Relaxed structures from a DFT study of an O vacancy near the interface of amorphous Al2O3 on amorphous InGaZn4O7

They can include metastable forms and reference structures, such as a clean host or a free molecule. Learned potentials proposed many of the starting structures, and made any amorphous part.

A periodic cell (Al104Ga22In22O309Zn88), relaxed in HSE06:
545
Lattice="11 11 0 -11 11 0 0 0 25.5228" pbc="T T T"
Zn 3.563 4.392 0.038
Al -7.388 12.349 0.034
Al 3.616 12.348 0.032
Zn 3.564 15.393 0.032
Zn 0.555 1.355 0.169
O -2.445 7.773 0.156
Zn 0.551 12.341 0.184
O -5.49 14.879 0.163
O 5.514 14.891 0.159
O -2.442 18.762 0.166
Al -0.318 4.598 0.32
Zn 2.234 6.972 0.349
Al -0.314 15.588 0.329
Zn -0.489 7.92 0.406
Zn 5.088 8.636 0.36
Zn -5.914 8.655 0.351
Zn 2.236 17.981 0.366
Zn -0.485 18.907 0.415
Ga -4.351 11.511 0.479
Ga 6.642 11.501 0.49
O -4.003 9.739 0.555
O 6.998 9.731 0.561
In -3.431 5.839 0.653
In -3.427 16.827 0.659
O -7.803 8.848 0.766
O 3.199 8.842 0.763
O 2.996 5.619 1.419
O -4.993 7.214 1.406
O 6.011 7.204 1.413
Zn -2.378 13.299 1.433
Zn 8.617 13.302 1.404
O 2.997 16.615 1.42
O -7.052 12.87 1.692
O 3.96 12.862 1.689
O -0.565 1.564 1.815
O -0.559 12.559 1.834
O -3.228 3.985 2.053
O -0.129 4.487 2.103
O 0.868 7.607 2.086
In -3.255 8.463 2.092
In 7.747 8.456 2.1
O -4.136 12.363 2.098
O 6.869 12.364 2.096
O -3.229 14.986 2.062
O -0.13 15.482 2.112
O 0.873 18.604 2.091
In -5.282 14.197 2.258
In 5.723 14.201 2.256
Zn 4.462 6.527 2.373
Zn 4.466 17.528 2.368
O -2.347 6.594 2.54
O -2.341 17.592 2.547
Zn 1.363 5.708 2.566
Zn -8.629 8.905 2.604
Zn 2.369 8.902 2.602
Zn 1.366 16.702 2.569
Zn -0.279 10.9 2.796
Zn 10.71 10.905 2.78
O -1.464 9.364 2.939
O -1.462 20.363 2.938
O -9.323 10.688 3.043
O 1.686 10.686 3.045
Ga -7.945 11.968 3.047
Ga 3.061 11.965 3.047
Zn 0.335 2.804 3.146
Zn 0.341 13.801 3.156
O 4.874 4.879 3.302
O 4.875 15.88 3.302
Zn -0.509 7.7 3.529
Zn -0.508 18.698 3.531
In -2.062 4.832 3.628
O -7.203 7.916 3.616
O 3.798 7.918 3.616
O -4.043 9.581 3.625
O 6.96 9.584 3.627
In -2.058 15.83 3.635
O 2.175 2.452 3.798
O -6.603 11.018 3.842
O 4.407 11.02 3.845
Zn -4.696 11.642 3.846
O 2.186 13.452 3.795
Zn 6.313 11.649 3.851
O 1.962 5.465 4.44
Zn -5.706 8.935 4.436
Zn 5.293 8.942 4.437
O -5.459 13.545 4.358
O 5.555 13.548 4.356
O 1.962 16.465 4.444
In 3.444 3.861 4.628
Ga -2.361 10.005 4.585
Ga 8.642 10.006 4.585
In 3.446 14.863 4.632
O -0.788 3.408 4.676
O -0.785 14.404 4.685
Zn -5.239 5.715 4.832
O -0.725 11.155 4.785
O 10.273 11.161 4.776
Zn -5.239 16.715 4.831
O 0.924 8.38 4.861
O 0.927 19.385 4.862
O -1.037 6.31 5.014
O -1.035 17.309 5.017
Zn 2.611 7.316 5.075
Zn -9.968 10.335 5.149
Zn 2.612 18.316 5.076
Zn 1.026 10.326 5.181
O -3.415 5.018 5.278
O -3.331 11.42 5.348
O -3.416 16.016 5.28
O 7.672 11.418 5.355
O -4.652 7.366 5.558
O 6.349 7.367 5.555
In 0.389 4.834 5.731
Zn -6.746 11.464 5.73
Zn 4.259 11.468 5.731
In 0.391 15.834 5.737
O -2.076 8.627 5.773
O -2.074 19.627 5.772
Ga -2.876 6.861 5.903
Zn -1.582 12.531 5.939
Zn 9.416 12.531 5.941
Ga -2.875 17.861 5.902
O 4.641 4.64 6.082
O 4.645 15.639 6.085
O -5.91 9.739 6.193
O 5.091 9.739 6.198
O -8.601 11.216 6.208
O 2.407 11.221 6.211
In -4.554 14.217 6.18
In 6.45 14.219 6.183
In -0.257 7.94 6.589
In -0.254 18.944 6.588
O 1.8 3.583 6.678
O 1.805 14.584 6.678
O 3.245 7.726 6.849
O 3.245 18.725 6.85
Zn -4.369 10.805 6.906
Zn 6.633 10.804 6.914
Zn 1.514 1.659 7.034
O -5.631 12.456 7.019
O 5.372 12.458 7.021
Zn 1.517 12.661 7.037
O -2.813 13.452 7.142
O 8.19 13.455 7.148
Zn -5.682 8.131 7.23
Zn 5.32 8.126 7.227
O 0.56 6.161 7.416
O 0.56 17.164 7.417
O 0.743 9.454 7.505
Zn -8.245 9.583 7.456
Zn 2.766 9.585 7.457
O 0.74 20.443 7.527
O -0.301 1.464 7.603
O -0.299 12.464 7.604
O -2.265 6.909 7.726
O -2.268 17.907 7.725
Zn 4.687 5.118 7.97
Zn 4.69 16.121 7.973
Zn 2.323 6.79 8.241
O -4.743 15.043 8.188
O 6.262 15.047 8.19
Zn 2.322 17.79 8.243
Ga 1.974 3.833 8.53
O -5.391 6.761 8.538
O 5.605 6.758 8.537
O -4.232 9.657 8.45
O 6.773 9.658 8.458
Zn -1.294 13.859 8.549
Ga 1.976 14.834 8.532
Zn -1.292 2.858 8.556
Zn -6.762 12.18 8.579
Zn 4.242 12.183 8.583
Zn 0.047 10.826 8.656
Zn 0.04 21.827 8.655
Zn -3.68 5.632 8.832
Zn -4.004 13.367 8.802
Zn 7.001 13.375 8.81
Zn -3.685 16.63 8.829
O -7.164 10.298 8.922
O 3.841 10.3 8.928
O -8.44 13.118 8.9
O 2.562 13.12 8.903
Zn -0.74 5.72 8.96
Zn -0.746 16.724 8.959
O 3.12 5.12 9.115
In -2.673 8.518 9.13
In 8.333 8.513 9.13
O 3.121 16.121 9.116
O -2.207 15.469 9.345
O 0.404 4.009 9.431
O -2.203 4.47 9.353
O 0.401 15.013 9.423
O -1.487 10.119 9.704
O 9.504 10.123 9.708
O 2.383 7.728 9.87
O -5.313 12.406 9.934
O 5.691 12.41 9.937
O 2.375 18.728 9.872
Zn -5.293 10.243 10.094
Zn 5.712 10.244 10.1
O -2.436 13.042 10.078
O 8.569 13.044 10.089
O -0.522 7.112 10.282
O -9.825 10.965 10.264
O 1.182 10.96 10.266
O -0.535 18.121 10.278
O -3.447 7.097 10.415
Zn -5.46 7.279 10.401
Zn 5.538 7.278 10.401
O -3.452 18.096 10.413
In -8.148 9.61 10.691
In 2.86 9.61 10.697
Ga -2.425 11.371 10.822
Ga 8.568 11.37 10.83
In -8.851 12.688 10.984
In 2.155 12.687 10.987
Ga -2.563 3.679 11.118
Ga 1.114 7.255 11.077
Ga -2.572 14.678 11.108
Ga 1.102 18.258 11.076
Zn 3.485 5.103 11.23
O -6.231 8.844 11.242
O 4.775 8.843 11.248
Zn 3.477 16.102 11.236
Zn 0.42 4.397 11.397
Zn -0.206 9.962 11.407
O -3.816 10.389 11.371
O 7.175 10.4 11.392
Ga -5.593 13.469 11.396
Ga 5.412 13.468 11.404
O -4.389 14.887 11.368
O 6.619 14.885 11.371
Zn 0.411 15.398 11.388
Zn -0.213 20.963 11.401
O -7.293 14.179 11.502
O 3.712 14.179 11.506
Zn -1.997 6.95 11.726
Zn -2.008 17.957 11.73
O -7.515 11.312 11.823
O 3.493 11.313 11.827
O -1.398 15.93 11.847
O -1.386 4.929 11.858
O -6.044 6.139 11.945
O 4.958 6.141 11.949
O 1.206 19.811 12.049
O 1.726 5.762 12.067
O 1.215 8.807 12.051
O 1.714 16.764 12.06
O 0.735 2.651 12.165
O -1.202 11.421 12.174
O 9.795 11.419 12.179
O 0.736 13.654 12.157
O -1.572 8.641 12.659
O -1.587 19.65 12.658
Zn -4.522 5.296 12.784
Zn -4.522 16.296 12.789
O -2.517 2.645 12.914
O -2.53 13.631 12.887
Zn -6.273 7.845 12.975
Zn 4.751 7.85 12.985
Zn -3.231 9.577 13.015
Zn 7.76 9.588 13.039
Ga -0.798 1.96 13.125
O -5.37 12.632 13.137
O 5.64 12.631 13.143
Ga -0.801 12.971 13.123
Al -6.884 11.532 13.422
Al 4.127 11.534 13.428
O -2.986 6.226 13.619
O -2.993 17.233 13.622
Zn 0.046 8.573 13.703
Zn 0.032 19.585 13.7
Zn -1.317 5.277 13.812
Zn -1.324 16.28 13.797
O 3.032 7.53 13.896
O 3.011 18.532 13.892
Al 2.033 6.067 14.045
Al 2.004 17.071 14.045
O -4.647 8.324 14.088
O 6.354 8.318 14.126
Ga -3.877 13.42 14.108
Ga 7.123 13.425 14.124
Zn -6.683 14.246 14.087
Zn 4.31 14.254 14.093
Zn 1.569 2.697 14.172
Zn 1.57 13.695 14.158
O 2.729 15.432 14.244
O 0.223 17.673 14.234
O 2.747 4.429 14.256
O 0.255 6.671 14.261
O -6.766 9.983 14.341
O 4.244 9.987 14.347
O -7.811 12.659 14.295
O 3.192 12.661 14.292
O 6.186 15.067 14.345
O 0.194 1.254 14.441
O -0.41 3.757 14.423
O 0.204 12.244 14.422
O -0.454 14.731 14.399
O -4.808 15.061 14.351
O -3.772 10.635 14.602
O 7.226 10.633 14.63
O 1.264 9.631 14.844
O 1.248 20.635 14.851
Al -3.43 7.307 14.967
Al -8.139 8.918 14.957
Al 2.876 8.921 14.954
Al -3.412 18.31 14.986
Al -5.191 9.746 15.222
Al 5.803 9.757 15.267
Al -10.62 11.008 15.577
Al 0.391 11.001 15.561
O -3.189 12.888 15.757
O 7.797 12.892 15.782
O -1.937 18.834 15.847
O -1.982 7.825 15.86
O -1.263 10.411 15.944
O 4.373 5.684 16.032
O 1.862 6.006 16.016
O 9.724 10.434 15.981
Al -2.837 11.185 15.954
Al 8.133 11.187 16
O 4.332 16.689 16.023
O 1.802 17.005 15.996
Al -0.201 3.779 16.14
Al 0.234 6.702 16.08
Al -0.243 14.781 16.117
Al -5.093 15.761 16.071
Al 5.887 15.776 16.058
Al 0.165 17.716 16.06
Al 2.987 4.424 16.17
O -4.232 6.387 16.207
O -6.404 14.234 16.178
O 4.596 14.246 16.17
Al 2.952 15.444 16.158
O 1.526 3.241 16.297
O 1.492 14.261 16.27
O -4.123 17.343 16.259
O -0.859 5.428 16.621
O -7.818 8.402 16.599
O 3.192 8.415 16.6
O -5.67 11.161 16.551
O 5.335 11.16 16.567
O -0.926 16.419 16.579
O -4.625 8.895 16.683
O 6.36 8.886 16.713
O -3.591 4.181 16.976
Al -1.266 8.959 16.964
O -3.635 15.12 17.02
Al -1.259 19.973 16.981
O 0.339 8.194 17.068
O -10.072 11.539 17.076
O 0.915 11.542 17.066
Al -6.163 12.772 17.12
Al 4.845 12.783 17.12
O 0.335 19.193 17.078
O -1.15 13.866 17.244
O -1.15 2.899 17.259
Al 3.507 6.488 17.413
Al 3.498 17.502 17.411
Al 1.618 13.005 17.538
Al -3.029 13.507 17.529
Al 7.965 13.556 17.528
Al -2.496 16.375 17.527
Al 1.655 1.979 17.58
Al -2.416 5.359 17.562
O -3.242 11.021 17.697
O 7.736 11.001 17.737
Al -4.583 7.44 17.755
Al 6.418 7.462 17.82
Al 1.929 8.656 17.835
Al 1.925 19.656 17.843
Al -4.886 10.238 17.907
O 3.287 12.537 17.945
O 3.066 15.736 17.941
O 3.084 4.724 17.953
Al 6.082 10.244 17.986
O -7.677 12.502 17.995
O -4.839 13.267 18.242
O 6.172 13.353 18.209
O -5.986 6.601 18.445
O 5.019 6.566 18.448
O -3.224 6.603 18.549
O 2.414 7.197 18.628
O -3.228 17.6 18.591
O 2.41 18.196 18.635
O -1.523 9.435 18.66
O -1.517 20.431 18.678
O 2.219 10.037 18.843
O 1.099 2.943 18.945
O -8.764 10.034 18.851
O 1.09 13.948 18.928
Al -0.8 3.072 19.113
O -1.835 4.579 19.119
O 5.983 8.825 19.09
O -5.07 8.91 19.072
O -2.21 12.898 19.091
O 8.789 12.9 19.083
Al -0.807 14.081 19.099
O -1.837 15.579 19.083
Al -2.056 11.14 19.246
Al 8.939 11.141 19.242
O 5.089 11.14 19.326
Al -7.557 11.273 19.296
Al 3.329 11.343 19.252
Al 2.512 4.192 19.508
Al 2.503 15.191 19.491
Al -5.261 14.098 19.726
Al 5.733 14.109 19.721
O -4.561 4.709 20.049
O 1.129 5.301 20.071
Al -5.82 5.948 20.077
Al 5.188 5.927 20.085
O 0.722 8.418 20.147
Al -1.004 8.517 20.06
O -7.046 14.129 20.124
O 3.939 14.115 20.104
O -4.551 15.686 20.059
O 1.132 16.295 20.078
Al -0.993 19.508 20.072
Al -2.833 5.637 20.153
Al -2.808 16.624 20.151
O 0.732 19.421 20.154
Al 2.023 6.962 20.335
O -0.334 11.254 20.253
O 10.671 11.257 20.26
Al 2.017 17.962 20.34
Al -9.813 10.159 20.414
Al 1.175 10.151 20.418
O -1.684 7.011 20.455
O -3.281 10.822 20.535
O -1.655 17.994 20.472
O 3.564 5.585 20.641
Al 5.042 8.641 20.576
Al -5.983 8.654 20.57
O 7.754 10.815 20.558
Al -4.986 11.319 20.631
O 3.567 16.584 20.638
O -8.548 11.416 20.797
O 2.439 11.428 20.784
O -0.476 3.029 20.949
Al 6.104 11.352 20.865
O -0.475 14.028 20.939
O -7.695 8.336 20.986
O 3.313 8.335 20.977
O -5.101 13.017 21.121
O 5.899 13.077 21.144
O -5.149 7.181 21.175
O 5.851 7.154 21.194
Al 0.555 4.37 21.421
Al 0.565 15.355 21.424
O -1.51 9.206 21.628
O -5.697 10.029 21.618
O -1.489 20.188 21.647
Al -0.25 1.426 21.671
O 5.295 9.991 21.657
Al -0.269 12.425 21.664
Al -6.722 13.608 21.844
Al 4.25 13.637 21.844
O 2.167 3.776 22.04
O -2.645 5.566 22.018
O 2.186 14.76 22.04
O -2.629 16.544 22.021
O 1.832 6.646 22.136
O 1.833 17.639 22.141
Al -1.983 7.316 22.179
Al -2.646 10.496 22.22
Al 8.406 10.495 22.224
Al -1.974 18.294 22.191
O 0.936 10.089 22.347
O -10.066 10.087 22.362
Al 3.276 5.329 22.505
O -1.784 12.128 22.508
O 9.236 12.131 22.524
Al 3.278 16.335 22.505
Al -8.653 11.319 22.582
Al 2.34 11.327 22.573
Al 2.978 8.063 22.744
Al -8.021 8.068 22.752
O -7.046 12.153 22.792
O 3.952 12.152 22.764
O -6.287 15.065 22.815
O 4.71 15.082 22.817
O 1.069 1.623 22.933
O 1.056 12.622 22.927
O -0.233 4.839 22.95
O -3.376 7.947 22.999
O 7.631 7.922 23.013
O 6.834 11.332 22.983
O -0.218 15.811 22.961
Al -5.029 7.225 23.079
Al 5.972 7.209 23.083
O -4.148 11.292 23.095
O -6.788 6.821 23.153
O 4.209 6.819 23.161
Al -2.058 4.605 23.334
O -0.567 7.511 23.251
Al -2.05 15.58 23.339
O -0.565 18.494 23.271
Al -0.395 9.325 23.355
Al -5.913 10.602 23.361
Al 5.061 10.569 23.377
O -3.448 14.373 23.402
O 7.553 14.389 23.393
Al -0.389 20.311 23.365
O -7.744 9.848 23.473
O 3.249 9.851 23.475
Al 7.897 12.669 23.538
Al 0.81 6.368 23.639
Al -3.096 12.652 23.563
Al 0.819 17.356 23.651
Al 1.643 3.272 23.762
Al 1.639 14.268 23.766
O -2.03 9.949 23.881
O 8.956 9.947 23.889
Al -4.962 15.209 24.002
Al 6.038 15.223 23.997
O 2.272 5.095 24.083
O -5.259 8.87 24.066
O 5.75 8.867 24.077
O 2.274 16.089 24.082
O -4.463 5.883 24.204
O 1.935 7.874 24.209
O -4.469 16.871 24.213
O 1.939 18.868 24.216
Al -3.308 8.91 24.536
Al 7.695 8.888 24.545
O -8.004 13.74 24.771
O 3.007 13.736 24.759
Al -8.883 9.576 24.991
Al 2.116 9.575 24.992
O 0.375 3.177 25.075
O -1.932 4.757 25.115
O 0.297 9.546 25.067
O -5.962 11.414 25.088
O 5.044 11.414 25.072
O 0.388 14.166 25.093
O -1.926 15.748 25.118
O 0.295 20.535 25.074
O -2.959 12.489 25.287
O 8.01 12.479 25.261
O 0.336 6.167 25.406
O 0.344 17.155 25.417
O -8.834 11.322 25.496
O 2.172 11.321 25.5
